Relaxed surfaces of NNb2Se2 (P63mc)

Miller indices refer to the conventional cell with roughly a = 3.2 Å, c = 18.5 Å. A slab's termination, or an adsorbate's site, needn't be the most stable one. Unless it was free, the lattice is the bulk crystal's, which may come from another functional.

A (0001) slab (2 N, 4 Nb and 4 Se atoms), relaxed in r2SCAN+rVV10 with the first 4 atoms held:
10
Lattice="3.2187 0 0 -1.6094 2.7875 0 0 0 30.336" pbc="T T F"
Nb 0 0 11.724
Se 1.609 0.929 13.507
Se 0 1.858 16.829
Nb 1.609 0.929 18.612
Se 1.609 0.929 7.39
Nb 0 1.858 9.171
N 1.609 0.929 10.448
N 0 1.858 19.887
Nb 0 0 21.164
Se 0 1.858 22.947
